Relaxed structures: ZrAuZn2

In ZrAuZn2, a fraction x of the Au atoms was replaced by Ag. Every composition used one cell of 16 atoms with 4 of these sites, and the atoms and the lattice relaxed.

ZrAuZn2 (Cmcm), relaxed in r2SCAN:
{"group": "Cmcm", "cell": {"a": 6.345, "b": 9.776, "c": 4.363}, "sites": [["Au", "4c", 0, 0.3239, 0.75], ["Zn", "8g", 0.2114, 0.4131, 0.25], ["Zr", "4c", 0, 0.1371, 0.25]]}

ZrAuZn2 (Cmcm), relaxed in PBEsol:
{"group": "Cmcm", "cell": {"a": 6.264, "b": 9.712, "c": 4.347}, "sites": [["Au", "4c", 0, 0.3238, 0.75], ["Zn", "8g", 0.2126, 0.4129, 0.25], ["Zr", "4c", 0, 0.1379, 0.25]]}

ZrAuZn2 (Cmcm), relaxed in HSE06:
{"group": "Cmcm", "cell": {"a": 6.403, "b": 9.776, "c": 4.389}, "sites": [["Au", "4c", 0, 0.322, 0.75], ["Zn", "8g", 0.2113, 0.411, 0.25], ["Zr", "4c", 0, 0.1356, 0.25]]}

Zr4AgAu3Zn8 (Imm2), relaxed in PBEsol:
{"group": "Imm2", "cell": {"a": 6.28, "b": 8.696, "c": 9.691}, "sites": [["Ag", "2b", 0, 0.5, 0.6728], ["Au", "2a", 0, 0, 0.6763], ["Au", "4d", 0, 0.2493, 0.3237], ["Zn", "4c", 0.2123, 0.5, 0.4118], ["Zn", "4c", 0.2142, 0, 0.4119], ["Zn", "8e", 0.2115, 0.25, 0.5884], ["Zr", "2a", 0, 0, 0.1371], ["Zr", "2b", 0, 0.5, 0.1368], ["Zr", "4d", 0, 0.2485, 0.8642]]}

Zr4AgAu3Zn8 (Imm2), relaxed in HSE06:
{"group": "Imm2", "cell": {"a": 6.426, "b": 8.787, "c": 9.758}, "sites": [["Ag", "2a", 0, 0, 0.6739], ["Au", "2b", 0, 0.5, 0.6785], ["Au", "4d", 0, 0.2509, 0.3219], ["Zn", "4c", 0.2109, 0, 0.4092], ["Zn", "4c", 0.2128, 0.5, 0.4101], ["Zn", "8e", 0.2105, 0.2506, 0.5906], ["Zr", "2a", 0, 0, 0.1341], ["Zr", "2b", 0, 0.5, 0.1344], ["Zr", "4d", 0, 0.252, 0.8671]]}

Zr2AgAuZn4 (Amm2), relaxed in PBEsol:
{"group": "Amm2", "cell": {"a": 4.35, "b": 6.296, "c": 9.671}, "sites": [["Ag", "2b", 0.5, 0, 0.3272], ["Au", "2a", 0, 0, 0.6762], ["Zn", "4d", 0, 0.2104, 0.4103], ["Zn", "4e", 0.5, 0.214, 0.5892], ["Zr", "2a", 0, 0, 0.1338], ["Zr", "2b", 0.5, 0, 0.8638]]}

Zr2AgAuZn4 (Amm2), relaxed in HSE06:
{"group": "Amm2", "cell": {"a": 4.399, "b": 6.447, "c": 9.74}, "sites": [["Ag", "2b", 0.5, 0, 0.326], ["Au", "2a", 0, 0, 0.678], ["Zn", "4d", 0, 0.2099, 0.4079], ["Zn", "4e", 0.5, 0.2127, 0.5915], ["Zr", "2a", 0, 0, 0.1305], ["Zr", "2b", 0.5, 0, 0.8668]]}

Zr4Ag3AuZn8 (Imm2), relaxed in PBEsol:
{"group": "Imm2", "cell": {"a": 6.313, "b": 8.711, "c": 9.642}, "sites": [["Ag", "2a", 0, 0, 0.6729], ["Ag", "4d", 0, 0.2507, 0.3273], ["Au", "2b", 0, 0.5, 0.676], ["Zn", "4c", 0.2099, 0, 0.4091], ["Zn", "4c", 0.2123, 0.5, 0.4087], ["Zn", "8e", 0.213, 0.2501, 0.5908], ["Zr", "2a", 0, 0, 0.1325], ["Zr", "2b", 0, 0.5, 0.133], ["Zr", "4d", 0, 0.2518, 0.866]]}

Zr4Ag3AuZn8 (Imm2), relaxed in HSE06:
{"group": "Imm2", "cell": {"a": 6.468, "b": 8.826, "c": 9.71}, "sites": [["Ag", "2a", 0, 0, 0.6734], ["Ag", "4d", 0, 0.2509, 0.3263], ["Au", "2b", 0, 0.5, 0.678], ["Zn", "4c", 0.2099, 0, 0.4063], ["Zn", "4c", 0.2123, 0.5, 0.4067], ["Zn", "8e", 0.2126, 0.2508, 0.5932], ["Zr", "2a", 0, 0, 0.1291], ["Zr", "2b", 0, 0.5, 0.1297], ["Zr", "4d", 0, 0.2522, 0.8692]]}

ZrAgZn2 (Cmcm), relaxed in r2SCAN:
{"group": "Cmcm", "cell": {"a": 6.407, "b": 9.672, "c": 4.392}, "sites": [["Ag", "4c", 0, 0.3286, 0.75], ["Zn", "8g", 0.2118, 0.4073, 0.25], ["Zr", "4c", 0, 0.1314, 0.25]]}

ZrAgZn2 (Cmcm), relaxed in PBEsol:
{"group": "Cmcm", "cell": {"a": 6.33, "b": 9.611, "c": 4.361}, "sites": [["Ag", "4c", 0, 0.3277, 0.75], ["Zn", "8g", 0.2122, 0.4076, 0.25], ["Zr", "4c", 0, 0.1319, 0.25]]}

ZrAgZn2 (Cmcm), relaxed in HSE06:
{"group": "Cmcm", "cell": {"a": 6.493, "b": 9.677, "c": 4.427}, "sites": [["Ag", "4c", 0, 0.3271, 0.75], ["Zn", "8g", 0.2127, 0.4052, 0.25], ["Zr", "4c", 0, 0.1287, 0.25]]}
